Relaxed structures from a DFT study of the gas-phase ligand exchange InCl3 + BH3 → InHCl2 + BH2Cl

They can include metastable forms and fragments. Learned potentials proposed many of the starting structures.

The products' complex (1 B, 3 Cl, 3 H and 1 In atoms, singlet), relaxed in ωB97X-D3(BJ):
8
pbc="F F F"
In -1.171 0.982 -0.253
Cl -2.579 1.554 1.471
Cl 1.127 0.902 0.735
Cl -0.701 -1.461 0.03
B 1.185 -0.938 0.069
H 1.741 -1.61 0.881
H -1.169 1.465 -1.871
H 1.567 -0.894 -1.061

An intermediate (1 B, 3 Cl, 3 H and 1 In atoms, singlet), relaxed in ωB97X-D3(BJ):
8
pbc="F F F"
In -0.578 1.117 0.273
Cl -2.821 0.993 0.678
Cl 0.576 3.023 -0.225
Cl 0.716 -0.465 1.581
B 0.585 -1.144 -0.307
H -0.091 -2.126 -0.271
H -0.079 -0.254 -0.977
H 1.691 -1.144 -0.752
